Relaxed structures from a DFT study of these cases:
- tricarbonyl(cycloheptatriene)molybdenum adsorbed on a full inhibitor layer of bis(dimethylamino)dimethylsilane (bound by SiMe2(NMe2)2 → SiC6H17N2* + ½ H2; 2.0 per nm²) on bare Mo(110)
- the reaction Mo(cht)(CO)3 → Mo(cht)(CO)2* + CO* (Mo(cht)(CO)3 = tricarbonyl(cycloheptatriene)molybdenum) at a full inhibitor layer of bis(dimethylamino)dimethylsilane (bound by SiMe2(NMe2)2 → SiC6H17N2* + ½ H2; 2.0 per nm²) on bare Mo(110)
- the reaction Mo(cht)(CO)3 → Mo(cht)(CO)3* (between the inhibitors; Mo(cht)(CO)3 = tricarbonyl(cycloheptatriene)molybdenum) at a full inhibitor layer of bis(dimethylamino)dimethylsilane (bound by SiMe2(NMe2)2 → SiC6H17N2* + ½ H2; 2.0 per nm²) on bare Mo(110)
- the reaction [C6H17N2Si]* + Mo(cht)(CO)3 → [C6H17N2Si]Mo(cht)(CO)2* + CO (Mo(cht)(CO)3 = tricarbonyl(cycloheptatriene)molybdenum) at a full inhibitor layer of bis(dimethylamino)dimethylsilane (bound by SiMe2(NMe2)2 → SiC6H17N2* + ½ H2; 2.0 per nm²) on bare Mo(110)
- tricarbonyl(cycloheptatriene)molybdenum adsorbed on a full inhibitor layer of bis(dimethylamino)dimethylsilane (bound by SiMe2(NMe2)2 → SiC6H17N2* + ½ H2; 2.0 per nm²), less one molecule per cell, on bare Mo(110)

They can include metastable forms and reference structures, such as a clean host or a free molecule. Learned potentials proposed many of the starting structures, and made any amorphous part.

A slab (C28H59Mo89N6O3Si3), relaxed in r2SCAN+rVV10 with the first 44 atoms held:
188
Lattice="12.9631 0 0 -6.1003 11.8623 0 0 0 30" pbc="T T F"
Mo 6.482 0 6
Mo 9.15 0.539 6
Mo 11.819 1.078 6
Mo 1.525 1.618 6
Mo 4.194 2.157 6
Mo 6.863 2.696 6
Mo 9.532 3.235 6
Mo -0.762 3.774 6
Mo 1.906 4.314 6
Mo 4.575 4.853 6
Mo 7.244 5.392 6
Mo -3.05 5.931 6
Mo -0.381 6.47 6
Mo 2.288 7.01 6
Mo 4.957 7.549 6
Mo 7.625 8.088 6
Mo -2.669 8.627 6
Mo 0 9.166 6
Mo 2.669 9.706 6
Mo 5.338 10.245 6
Mo -4.957 10.784 6
Mo -2.288 11.323 6
Mo 0 0 8.223
Mo 2.669 0.539 8.223
Mo 5.338 1.078 8.223
Mo 8.007 1.618 8.223
Mo 10.676 2.157 8.223
Mo 0.381 2.696 8.223
Mo 3.05 3.235 8.223
Mo 5.719 3.774 8.223
Mo 8.388 4.314 8.223
Mo -1.906 4.853 8.223
Mo 0.763 5.392 8.223
Mo 3.431 5.931 8.223
Mo 6.1 6.47 8.223
Mo 8.769 7.01 8.223
Mo -1.525 7.549 8.223
Mo 1.144 8.088 8.223
Mo 3.813 8.627 8.223
Mo 6.482 9.166 8.223
Mo -3.813 9.706 8.223
Mo -1.144 10.245 8.223
Mo 1.525 10.784 8.223
Mo 4.194 11.323 8.223
Mo 9.155 0.5 10.414
Mo 1.498 1.623 10.442
Mo 4.151 2.172 10.421
Mo 6.86 2.699 10.427
Mo -0.781 3.779 10.44
Mo 1.896 4.322 10.431
Mo 4.574 4.864 10.414
Mo 2.325 6.973 10.389
Mo 7.649 8.072 10.448
Mo 5.354 10.245 10.449
Mo 11.8 1.068 10.455
Mo 9.523 3.231 10.478
Mo 7.269 5.402 10.476
Mo -3.045 5.952 10.509
Mo -0.382 6.474 10.463
Mo 4.973 7.55 10.461
Mo -2.652 8.643 10.544
Mo -0.011 9.155 10.465
Mo 2.668 9.697 10.469
Mo -4.954 10.816 10.462
Mo -2.304 11.348 10.496
Mo 0.38 11.834 10.495
Mo 0.348 2.682 12.522
Mo 0.771 5.385 12.528
Mo 1.249 7.901 12.511
Mo 5.365 1.259 12.605
Mo 8.101 1.51 12.607
Mo 10.669 2.14 12.586
Mo 3.044 3.288 12.566
Mo 5.694 3.812 12.557
Mo -1.945 4.86 12.569
Mo 3.451 5.899 12.626
Mo 6.06 6.569 12.604
Mo 3.86 8.545 12.586
Mo 6.493 9.255 12.603
Mo -3.858 9.647 12.591
Mo 4.251 11.261 12.611
Mo 0.004 0.03 12.683
Mo 2.647 0.57 12.746
Mo 8.356 4.337 12.69
Mo 1.573 10.713 12.727
Mo 8.645 6.926 12.776
Mo -1.415 7.644 12.921
Mo -1.258 10.493 12.938
C 0.077 9.137 13.676
C 6.768 2.387 13.974
C 4.333 0.217 14.206
O 6.917 3.713 14.282
O 1.256 9.111 14.308
C 4.306 6.791 14.513
C -2.639 9.273 14.535
C 5.886 10.908 14.479
H 6.07 9.785 14.587
H 4.735 10.944 14.57
O 3.155 0.505 14.738
H 3.654 3.654 14.675
H -2.297 4.806 14.665
H 5.425 6.722 14.65
H 4.09 7.88 14.729
H -3.64 9.772 14.687
H 11.805 1.824 14.831
H 1.923 3.123 14.83
Mo 6.333 0.575 14.905
H -0.534 4.793 15.046
H -1.957 9.994 15.024
N -1.391 6.7 15.115
H 8.994 4.922 15.322
C -1.495 5.257 15.288
N 8.669 7.029 15.256
C 2.791 3.546 15.373
H 0.695 6.649 15.391
H 9.293 0.595 15.483
H 6.678 7.703 15.463
Si -2.721 7.771 15.588
H 7.381 5.446 15.695
H 7.877 8.966 15.74
C 11.467 2.095 15.845
H 10.49 2.598 15.761
C 8.427 5.693 15.833
C -0.187 7.082 15.873
C 7.656 7.909 15.891
H -0.068 8.158 15.888
H 2.261 10.313 15.871
H 1.276 1.246 15.981
H 5.646 4.24 16.05
N 2.477 4.815 15.997
C 8.389 0.571 16.078
H 8.288 2.676 16.099
H 3.112 2.781 16.089
H -0.774 2.832 16.228
Si 3.827 5.931 16.15
C 1.677 11.157 16.199
H -1.754 4.98 16.321
H 2.161 8.242 16.262
Si 6.09 11.298 16.336
C 7.833 1.766 16.474
H 0.089 9.821 16.592
N 11.394 0.932 16.681
C 0.36 10.867 16.654
C 5.222 4.892 16.816
H 4.14 9.95 16.835
H 8.657 5.671 16.91
H -0.26 6.707 16.899
H -1.698 11.319 16.917
C -0.703 11.758 16.908
C 1.438 0.788 16.957
C 5.513 1.301 16.953
H 4.589 1.863 17.021
H 0.758 4.079 16.963
H 7.615 7.714 16.97
N -5.262 11.325 16.998
H 2.518 0.725 17.104
H 5.561 8.957 17.066
C 1.704 4.576 17.207
C 5.156 9.957 17.228
H 6.029 5.475 17.26
C 2.397 8.025 17.304
N 3.471 7.068 17.403
C -2.571 8.062 17.431
C 6.772 1.905 17.527
H 4.806 4.25 17.6
H 1.021 1.451 17.735
H 6.621 2.96 17.748
H 1.477 5.511 17.716
H -1.691 8.663 17.671
H 1.479 7.67 17.802
H -3.439 8.597 17.815
H 2.667 8.963 17.799
H 2.233 3.918 17.92
C 11.053 1.281 18.046
H -2.485 7.122 17.985
H 10.073 1.776 18.08
H 7.557 9.687 18.321
H 5.091 10.111 18.307
C -5.009 10.702 18.285
H 7.066 1.408 18.461
H 11.79 1.969 18.489
H -3.929 10.655 18.468
H 10.996 0.395 18.678
C 3.846 6.867 18.788
H 4.684 6.18 18.883
H -5.45 11.264 19.127
H 4.14 7.825 19.236
H 3.012 6.469 19.389

A slab (C28H59Mo89N6O3Si3), relaxed in r2SCAN+rVV10 with the first 44 atoms held:
188
Lattice="12.9631 0 0 -6.1003 11.8623 0 0 0 30" pbc="T T F"
Mo 6.482 0 6
Mo 9.15 0.539 6
Mo 11.819 1.078 6
Mo 1.525 1.618 6
Mo 4.194 2.157 6
Mo 6.863 2.696 6
Mo 9.532 3.235 6
Mo -0.762 3.774 6
Mo 1.906 4.314 6
Mo 4.575 4.853 6
Mo 7.244 5.392 6
Mo -3.05 5.931 6
Mo -0.381 6.47 6
Mo 2.288 7.01 6
Mo 4.957 7.549 6
Mo 7.625 8.088 6
Mo -2.669 8.627 6
Mo 0 9.166 6
Mo 2.669 9.706 6
Mo 5.338 10.245 6
Mo -4.957 10.784 6
Mo -2.288 11.323 6
Mo 0 0 8.223
Mo 2.669 0.539 8.223
Mo 5.338 1.078 8.223
Mo 8.007 1.618 8.223
Mo 10.676 2.157 8.223
Mo 0.381 2.696 8.223
Mo 3.05 3.235 8.223
Mo 5.719 3.774 8.223
Mo 8.388 4.314 8.223
Mo -1.906 4.853 8.223
Mo 0.763 5.392 8.223
Mo 3.431 5.931 8.223
Mo 6.1 6.47 8.223
Mo 8.769 7.01 8.223
Mo -1.525 7.549 8.223
Mo 1.144 8.088 8.223
Mo 3.813 8.627 8.223
Mo 6.482 9.166 8.223
Mo -3.813 9.706 8.223
Mo -1.144 10.245 8.223
Mo 1.525 10.784 8.223
Mo 4.194 11.323 8.223
Mo 6.871 2.702 10.44
Mo -0.381 6.459 10.446
Mo 2.28 7.023 10.441
Mo 5.355 10.236 10.438
Mo -4.972 10.794 10.437
Mo 6.479 0.005 10.465
Mo 9.157 0.545 10.473
Mo 11.81 1.072 10.465
Mo 1.541 1.626 10.46
Mo 4.206 2.167 10.462
Mo 9.521 3.227 10.472
Mo -0.781 3.757 10.463
Mo 1.912 4.32 10.472
Mo 4.568 4.849 10.465
Mo 7.26 5.397 10.466
Mo -3.041 5.936 10.469
Mo 4.943 7.55 10.459
Mo 7.634 8.097 10.463
Mo -2.679 8.621 10.475
Mo -0.003 9.164 10.461
Mo 2.665 9.715 10.458
Mo -2.288 11.317 10.464
Mo 0.789 5.354 12.55
Mo -0.002 0.002 12.572
Mo 2.688 0.585 12.569
Mo 5.337 1.088 12.569
Mo 7.981 1.638 12.642
Mo 0.403 2.717 12.558
Mo 5.664 3.83 12.596
Mo 8.394 4.342 12.589
Mo -1.938 4.812 12.593
Mo 3.462 5.918 12.641
Mo 6.137 6.514 12.563
Mo -1.495 7.517 12.623
Mo 1.156 8.057 12.581
Mo 3.813 8.584 12.582
Mo 6.484 9.174 12.57
Mo -3.758 9.705 12.616
Mo -1.155 10.298 12.647
Mo 1.532 10.715 12.634
Mo 4.14 11.307 12.597
Mo 10.731 2.105 12.721
Mo 3.053 3.246 12.729
Mo 8.718 7.047 12.731
C 4.034 4.293 14.546
H 5.179 4.221 14.576
H 3.906 5.429 14.63
C -2.69 9.984 14.617
C 3.097 10.915 14.589
H -1.6 10.261 14.735
H 1.99 10.707 14.704
H -2.402 5.506 14.826
H -0.019 0.873 14.864
H 8.977 3.551 14.901
H 7.67 9.5 14.934
H 5.67 11.38 14.877
N 8.01 1.687 15.031
H -0.64 5.439 15.004
N -1.45 7.378 14.979
H 2.99 0.881 15.123
N 10.931 1.478 15.117
H 0.662 7.42 15.079
N 8.578 7.572 15.148
H 6.537 8.133 15.096
H 3.543 10.058 15.115
H 7.236 3.627 15.195
H -3.186 10.794 15.162
C 12.017 0.487 15.33
H 5.91 1.739 15.253
H 1.874 2.236 15.259
H 1.656 5.266 15.298
C -1.541 5.957 15.346
H 6.608 0.124 15.398
C 7.495 8.545 15.448
H -0.108 8.983 15.391
Si 9.389 0.643 15.5
C 8.15 3.087 15.454
Si -2.829 8.388 15.508
C 6.765 1.174 15.648
H -0.687 3.006 15.59
H 7.286 5.992 15.59
C -0.197 7.91 15.565
H 8.982 5.597 15.842
C 2.475 1.54 15.851
H 10.599 3.449 15.867
C 11.313 2.639 15.953
C 8.242 6.381 15.953
H 3.323 6.766 16.182
H 1.004 3.961 16.323
C 1.429 4.963 16.333
H 12.228 0.345 16.399
Si 3.853 3.868 16.396
H -1.648 5.802 16.428
H 1.799 0.927 16.458
H 8.33 3.184 16.537
H 7.415 8.731 16.529
H -0.146 7.705 16.642
H 6.791 1.294 16.739
N 3.427 2.235 16.679
H 0.691 5.643 16.743
H 11.417 2.356 17.008
H 5.856 5.196 16.956
H 8.15 6.634 17.019
H 6.196 3.476 17.077
H 4.507 0.495 17.164
N 2.64 4.987 17.18
C 3.119 6.393 17.196
C 5.449 4.239 17.283
C 9.346 0.441 17.369
C -2.712 8.546 17.377
H 2.349 7.027 17.64
H -1.893 9.223 17.635
C 4.042 1.361 17.657
H 2.424 11.646 17.664
H 4.171 11.837 17.72
H 4.025 6.481 17.792
H -3.622 8.984 17.795
H 9.236 1.385 17.91
H -2.532 7.596 17.889
H 4.812 1.884 18.223
H 3.298 0.979 18.367
H 5.31 4.281 18.359
O 0.662 1.666 18.52
O -1.066 5.195 18.695
C 1.165 2.688 18.765
C 0.044 4.904 18.941
C 0.522 8.512 19.177
Mo 1.832 4.409 19.403
H 4.736 5.645 19.729
O -0.198 8.529 20.044
H 4.932 3.341 20.113
C 3.961 5.188 20.338
H 3.065 7.13 20.451
C 4.078 3.837 20.559
C 2.912 6.087 20.701
C 1.672 5.758 21.285
H 3.497 1.984 21.404
C 1.794 3.258 21.352
H 0.985 6.586 21.415
H 1.175 2.376 21.473
C 3.279 3.042 21.554
C 1.14 4.479 21.585
H 0.082 4.461 21.826
H 3.576 3.283 22.584

A slab (C27H59Mo89N6O2Si3), relaxed in r2SCAN+rVV10 with the first 44 atoms held:
186
Lattice="12.9631 0 0 -6.1003 11.8623 0 0 0 30" pbc="T T F"
Mo 6.482 0 6
Mo 9.15 0.539 6
Mo 11.819 1.078 6
Mo 1.525 1.618 6
Mo 4.194 2.157 6
Mo 6.863 2.696 6
Mo 9.532 3.235 6
Mo -0.762 3.774 6
Mo 1.906 4.314 6
Mo 4.575 4.853 6
Mo 7.244 5.392 6
Mo -3.05 5.931 6
Mo -0.381 6.47 6
Mo 2.288 7.01 6
Mo 4.957 7.549 6
Mo 7.625 8.088 6
Mo -2.669 8.627 6
Mo 0 9.166 6
Mo 2.669 9.706 6
Mo 5.338 10.245 6
Mo -4.957 10.784 6
Mo -2.288 11.323 6
Mo 0 0 8.223
Mo 2.669 0.539 8.223
Mo 5.338 1.078 8.223
Mo 8.007 1.618 8.223
Mo 10.676 2.157 8.223
Mo 0.381 2.696 8.223
Mo 3.05 3.235 8.223
Mo 5.719 3.774 8.223
Mo 8.388 4.314 8.223
Mo -1.906 4.853 8.223
Mo 0.763 5.392 8.223
Mo 3.431 5.931 8.223
Mo 6.1 6.47 8.223
Mo 8.769 7.01 8.223
Mo -1.525 7.549 8.223
Mo 1.144 8.088 8.223
Mo 3.813 8.627 8.223
Mo 6.482 9.166 8.223
Mo -3.813 9.706 8.223
Mo -1.144 10.245 8.223
Mo 1.525 10.784 8.223
Mo 4.194 11.323 8.223
Mo 6.872 2.701 10.44
Mo -0.381 6.459 10.446
Mo 2.28 7.023 10.44
Mo 5.355 10.236 10.438
Mo -4.973 10.794 10.437
Mo 6.479 0.005 10.466
Mo 9.157 0.545 10.473
Mo 11.81 1.072 10.466
Mo 1.541 1.626 10.46
Mo 4.206 2.166 10.461
Mo 9.522 3.227 10.472
Mo -0.781 3.757 10.463
Mo 1.913 4.32 10.471
Mo 4.569 4.849 10.463
Mo 7.26 5.396 10.465
Mo -3.041 5.936 10.469
Mo 4.943 7.551 10.459
Mo 7.634 8.097 10.463
Mo -2.679 8.622 10.476
Mo -0.003 9.164 10.462
Mo 2.665 9.715 10.458
Mo -2.288 11.317 10.464
Mo 0.791 5.354 12.549
Mo -0.002 0.003 12.572
Mo 2.689 0.584 12.569
Mo 5.337 1.086 12.57
Mo 7.981 1.638 12.642
Mo 0.405 2.717 12.558
Mo 5.664 3.83 12.595
Mo 8.393 4.342 12.588
Mo -1.939 4.813 12.595
Mo 3.462 5.918 12.64
Mo 6.136 6.513 12.563
Mo -1.494 7.519 12.622
Mo 1.157 8.058 12.581
Mo 3.814 8.583 12.582
Mo 6.484 9.174 12.571
Mo -3.757 9.706 12.617
Mo 1.533 10.715 12.637
Mo 4.139 11.307 12.599
Mo 10.731 2.105 12.719
Mo 3.054 3.245 12.727
Mo 8.716 7.047 12.729
Mo -1.155 10.297 12.651
C 4.037 4.295 14.54
H 5.182 4.219 14.574
H 3.913 5.432 14.623
C -2.689 9.978 14.623
C 3.095 10.921 14.594
H -1.597 10.249 14.74
H 1.987 10.715 14.708
H -2.443 5.51 14.811
H -0.013 0.875 14.864
H 8.99 3.558 14.898
H 7.669 9.506 14.92
H 5.675 11.382 14.863
N 8.015 1.697 15.031
H -0.679 5.416 14.974
N -1.463 7.367 14.98
N 10.935 1.477 15.117
H 0.647 7.387 15.092
N 8.567 7.574 15.149
H 6.529 8.145 15.086
H 3.54 10.063 15.118
H 3.029 0.86 15.157
H 7.247 3.64 15.182
H -3.182 10.789 15.167
C 12.021 0.486 15.324
H 5.915 1.756 15.25
H 1.905 2.209 15.25
H 1.618 5.194 15.251
C -1.571 5.943 15.33
H 6.609 0.14 15.412
C 8.158 3.098 15.449
C 7.488 8.555 15.439
H -0.108 8.955 15.405
Si 9.391 0.65 15.502
Si -2.836 8.382 15.514
H -0.693 3.019 15.571
H 7.268 5.997 15.584
C -0.208 7.883 15.576
C 6.769 1.192 15.652
C 2.502 1.53 15.864
H 10.596 3.437 15.899
H 8.96 5.604 15.864
C 11.322 2.635 15.956
C 8.218 6.388 15.957
H 3.209 6.772 16.113
H 1.006 3.888 16.301
C 1.396 4.904 16.292
H 12.23 0.334 16.392
Si 3.846 3.883 16.391
H -1.672 5.775 16.41
H 1.823 0.926 16.477
H 8.333 3.199 16.532
H 7.405 8.748 16.519
H 6.795 1.324 16.741
N 3.443 2.247 16.688
H 0.633 5.565 16.687
H -0.169 7.672 16.654
H 11.455 2.343 17.004
H 6.205 3.567 17.042
H 5.791 5.274 17.005
H 8.111 6.649 17.019
N 2.601 4.985 17.144
C 3.031 6.406 17.134
H 4.543 0.526 17.192
C 5.427 4.285 17.289
C 9.351 0.456 17.371
C -2.725 8.523 17.385
H 2.243 7.018 17.58
C 4.068 1.391 17.676
H 3.94 6.535 17.718
H -1.88 9.158 17.665
H 2.414 11.686 17.676
H 4.166 11.832 17.72
H -3.622 8.993 17.798
H 9.268 1.406 17.907
H -2.593 7.559 17.884
H 4.83 1.929 18.238
H 3.328 1.005 18.388
H 5.296 4.269 18.367
O 0.711 1.617 18.584
O -1.141 5.035 18.612
C 1.182 2.66 18.801
C -0.017 4.821 18.872
Mo 1.786 4.428 19.369
H 4.657 5.737 19.653
H 4.897 3.467 20.18
C 3.886 5.303 20.283
H 2.948 7.229 20.264
C 4.029 3.972 20.588
C 2.812 6.2 20.577
C 1.569 5.884 21.16
H 0.864 6.707 21.222
C 1.746 3.394 21.379
H 3.474 2.163 21.54
H 1.144 2.507 21.544
C 1.06 4.612 21.527
C 3.231 3.224 21.618
H -0.001 4.583 21.753
H 3.509 3.537 22.635

A slab (C22H42Mo89N4O3Si2), relaxed in r2SCAN+rVV10 with the first 44 atoms held:
162
Lattice="12.9631 0 0 -6.1003 11.8623 0 0 0 25" pbc="T T F"
Mo 6.482 0 6
Mo 9.15 0.539 6
Mo 11.819 1.078 6
Mo 1.525 1.618 6
Mo 4.194 2.157 6
Mo 6.863 2.696 6
Mo 9.532 3.235 6
Mo -0.762 3.774 6
Mo 1.906 4.314 6
Mo 4.575 4.853 6
Mo 7.244 5.392 6
Mo -3.05 5.931 6
Mo -0.381 6.47 6
Mo 2.288 7.01 6
Mo 4.957 7.549 6
Mo 7.625 8.088 6
Mo -2.669 8.627 6
Mo 0 9.166 6
Mo 2.669 9.706 6
Mo 5.338 10.245 6
Mo -4.957 10.784 6
Mo -2.288 11.323 6
Mo 0 0 8.223
Mo 2.669 0.539 8.223
Mo 5.338 1.078 8.223
Mo 8.007 1.618 8.223
Mo 10.676 2.157 8.223
Mo 0.381 2.696 8.223
Mo 3.05 3.235 8.223
Mo 5.719 3.774 8.223
Mo 8.388 4.314 8.223
Mo -1.906 4.853 8.223
Mo 0.763 5.392 8.223
Mo 3.431 5.931 8.223
Mo 6.1 6.47 8.223
Mo 8.769 7.01 8.223
Mo -1.525 7.549 8.223
Mo 1.144 8.088 8.223
Mo 3.813 8.627 8.223
Mo 6.482 9.166 8.223
Mo -3.813 9.706 8.223
Mo -1.144 10.245 8.223
Mo 1.525 10.784 8.223
Mo 4.194 11.323 8.223
Mo 1.52 1.609 10.446
Mo 4.235 2.132 10.417
Mo 6.862 2.692 10.445
Mo 1.876 4.347 10.407
Mo -0.415 6.485 10.414
Mo 2.273 7.02 10.429
Mo 0.002 9.159 10.448
Mo 5.366 10.239 10.441
Mo -4.957 10.801 10.448
Mo 0.417 11.848 10.436
Mo 9.167 0.547 10.48
Mo 11.825 1.079 10.467
Mo 9.507 3.221 10.471
Mo -0.792 3.758 10.468
Mo 4.57 4.852 10.506
Mo 7.249 5.388 10.491
Mo -3.051 5.939 10.476
Mo 4.931 7.537 10.48
Mo 7.628 8.086 10.474
Mo -2.693 8.624 10.471
Mo 2.691 9.707 10.462
Mo -2.281 11.319 10.471
Mo 2.995 3.199 12.511
Mo 0.753 5.394 12.539
Mo 1.165 8.05 12.549
Mo 0.031 0.017 12.581
Mo 5.366 1.085 12.595
Mo 0.327 2.71 12.645
Mo 8.383 4.321 12.596
Mo -1.975 4.838 12.553
Mo -1.494 7.494 12.647
Mo 3.804 8.601 12.575
Mo 6.493 9.211 12.564
Mo -3.743 9.702 12.63
Mo -1.108 10.244 12.576
Mo 1.558 10.731 12.622
Mo 4.149 11.33 12.616
Mo 2.684 0.54 12.653
Mo 7.959 1.64 12.656
Mo 10.732 2.111 12.738
Mo 6.151 6.529 12.664
Mo 5.663 3.764 12.754
Mo 3.361 5.949 12.778
Mo 8.774 7.092 12.769
C 2.071 4.416 14.042
C 4.295 2.432 14.092
O 4.11 1.09 14.289
O 0.745 4.188 14.295
C 5.046 5.521 14.26
C -2.589 10.097 14.571
H -1.493 10.374 14.643
C 3.117 10.962 14.602
O 5.882 6.41 14.722
H 2.009 10.771 14.716
H 8.808 3.655 14.93
H 5.782 11.51 14.902
H 0.031 1.045 15.02
H -2.057 5.54 14.99
N -1.283 7.509 15.033
N 10.936 1.557 15.126
N 7.999 1.709 15.083
Mo 3.768 4.132 15.051
H 0.83 7.57 15.074
H 7.862 9.6 15.121
H 3.557 10.109 15.136
H -3.036 10.939 15.114
N 8.752 7.655 15.209
H 6.709 8.245 15.221
H 7.069 3.58 15.335
H 0.059 9.153 15.302
H 6.586 0.128 15.369
C 12.053 0.615 15.398
H -0.339 5.66 15.382
Si 9.406 0.695 15.518
C 8.046 3.119 15.512
C -1.311 6.122 15.542
C -0.019 8.093 15.545
Si -2.676 8.525 15.522
H 5.952 1.763 15.564
C 7.671 8.621 15.572
H -0.756 3.147 15.656
C 6.807 1.122 15.76
H 10.494 3.525 15.806
H 9.192 5.65 15.756
H 7.503 6.122 15.925
C 11.236 2.75 15.955
C 8.531 6.453 16.057
H 2.508 1.849 16.278
H 12.177 0.439 16.475
H 8.271 3.224 16.584
H -1.551 6.084 16.615
H 0.065 7.954 16.631
C 3.125 2.642 16.703
H 1.349 3.925 16.672
H 7.61 8.739 16.663
H 6.955 1.083 16.843
C 2.415 3.871 16.869
H 2.563 6.015 16.949
H 11.273 2.487 17.02
C 3.113 5.081 17.035
H 4.949 6.12 16.95
C 4.532 5.13 17.095
H 8.701 6.684 17.117
H 4.505 1.126 17.295
C 9.41 0.457 17.384
C -2.534 8.814 17.373
H -1.693 9.484 17.568
H 10.369 0.058 17.724
C 4.116 2.073 17.697
H 2.546 11.596 17.676
C 5.434 4.217 17.777
H -3.426 9.311 17.762
H 9.223 1.379 17.941
H -2.377 7.907 17.962
C 5.268 2.924 18.1
H 6.38 4.675 18.063
H 3.556 1.778 18.599
H 6.06 2.43 18.656

A slab (C22H42Mo89N4O3Si2), relaxed in r2SCAN+rVV10 with the first 44 atoms held:
162
Lattice="12.9631 0 0 -6.1003 11.8623 0 0 0 25" pbc="T T F"
Mo 6.482 0 6
Mo 9.15 0.539 6
Mo 11.819 1.078 6
Mo 1.525 1.618 6
Mo 4.194 2.157 6
Mo 6.863 2.696 6
Mo 9.532 3.235 6
Mo -0.762 3.774 6
Mo 1.906 4.314 6
Mo 4.575 4.853 6
Mo 7.244 5.392 6
Mo -3.05 5.931 6
Mo -0.381 6.47 6
Mo 2.288 7.01 6
Mo 4.957 7.549 6
Mo 7.625 8.088 6
Mo -2.669 8.627 6
Mo 0 9.166 6
Mo 2.669 9.706 6
Mo 5.338 10.245 6
Mo -4.957 10.784 6
Mo -2.288 11.323 6
Mo 0 0 8.223
Mo 2.669 0.539 8.223
Mo 5.338 1.078 8.223
Mo 8.007 1.618 8.223
Mo 10.676 2.157 8.223
Mo 0.381 2.696 8.223
Mo 3.05 3.235 8.223
Mo 5.719 3.774 8.223
Mo 8.388 4.314 8.223
Mo -1.906 4.853 8.223
Mo 0.763 5.392 8.223
Mo 3.431 5.931 8.223
Mo 6.1 6.47 8.223
Mo 8.769 7.01 8.223
Mo -1.525 7.549 8.223
Mo 1.144 8.088 8.223
Mo 3.813 8.627 8.223
Mo 6.482 9.166 8.223
Mo -3.813 9.706 8.223
Mo -1.144 10.245 8.223
Mo 1.525 10.784 8.223
Mo 4.194 11.323 8.223
Mo 4.24 2.122 10.414
Mo 6.879 2.685 10.44
Mo 1.877 4.322 10.407
Mo 7.271 5.387 10.449
Mo -0.414 6.489 10.411
Mo 2.275 7.051 10.425
Mo 2.684 9.722 10.446
Mo -4.967 10.799 10.443
Mo 0.419 11.85 10.449
Mo 9.174 0.542 10.486
Mo 11.829 1.076 10.478
Mo 1.527 1.606 10.461
Mo 9.529 3.215 10.463
Mo -0.784 3.757 10.472
Mo 4.584 4.843 10.459
Mo -3.051 5.938 10.465
Mo 4.943 7.533 10.485
Mo 7.618 8.066 10.506
Mo -2.693 8.629 10.479
Mo 0 9.174 10.46
Mo 5.347 10.215 10.466
Mo -2.275 11.327 10.481
Mo 3.037 3.224 12.527
Mo 0.743 5.401 12.537
Mo 1.154 8.092 12.531
Mo 0.019 0.02 12.591
Mo 2.665 0.566 12.632
Mo 5.354 1.116 12.638
Mo 5.797 3.768 12.627
Mo 8.412 4.34 12.588
Mo -1.977 4.855 12.562
Mo 3.301 5.919 12.618
Mo -1.507 7.514 12.632
Mo 6.535 9.202 12.567
Mo -3.748 9.736 12.634
Mo -1.125 10.285 12.607
Mo 1.56 10.745 12.643
Mo 4.147 11.314 12.618
Mo 7.992 1.639 12.658
Mo 10.757 2.129 12.743
Mo 0.336 2.738 12.662
Mo 6.048 6.407 12.749
Mo 3.845 8.555 12.736
Mo 8.712 7.063 12.756
C 2.201 4.506 14.001
C 4.529 2.769 14.06
C 4.585 6.923 14.129
O 4.095 1.48 14.307
O 0.918 4.237 14.346
C -2.63 10.087 14.594
C 3.116 11.013 14.621
O 4.235 8.048 14.744
H -1.529 10.334 14.687
H 2.012 10.814 14.748
Mo 4.058 4.7 14.829
H 8.9 3.673 14.932
H -2.201 5.528 14.922
H 7.673 9.54 14.922
H 5.758 11.486 14.872
H 0.052 0.992 14.975
N -1.373 7.472 15.019
N 10.974 1.56 15.122
N 8.039 1.754 15.091
H 0.74 7.503 15.093
N 8.646 7.642 15.138
H 3.568 10.156 15.132
H -3.083 10.93 15.136
H 6.584 8.141 15.155
H 7.164 3.649 15.34
H -0.463 5.591 15.278
H -0.01 9.089 15.345
H 6.595 0.205 15.393
C 12.067 0.584 15.367
Si 9.43 0.73 15.534
C 8.125 3.161 15.518
C -1.422 6.07 15.476
Si -2.77 8.489 15.503
C 7.538 8.587 15.454
H 5.997 1.856 15.577
H -0.658 3.107 15.646
H 7.405 6.015 15.607
C -0.108 8.026 15.564
C 6.837 1.197 15.776
H 10.603 3.537 15.809
H 9.119 5.681 15.819
C 11.322 2.739 15.95
C 8.354 6.435 15.947
H 2.343 2.759 16.087
H 12.209 0.398 16.441
C 3.129 3.4 16.484
H 1.671 5.032 16.496
H 7.488 8.793 16.533
H 8.356 3.258 16.59
H -1.636 5.995 16.553
H -0.044 7.862 16.648
C 2.707 4.757 16.661
H 5.651 6.411 16.704
H 3.319 6.816 16.685
C 5.05 5.518 16.836
C 3.649 5.787 16.788
H 6.986 1.162 16.86
H 4.234 1.656 17.011
H 11.361 2.473 17.014
H 8.271 6.688 17.013
C 9.445 0.511 17.402
C -2.685 8.699 17.368
C 3.998 2.634 17.456
C 5.708 4.478 17.611
H -1.816 9.306 17.632
H 10.402 0.103 17.737
H -3.564 9.228 17.743
H 2.576 11.659 17.704
C 5.263 3.255 17.934
H -2.61 7.756 17.916
H 9.272 1.439 17.954
H 6.704 4.746 17.961
H 3.373 2.392 18.331
H 5.898 2.625 18.551
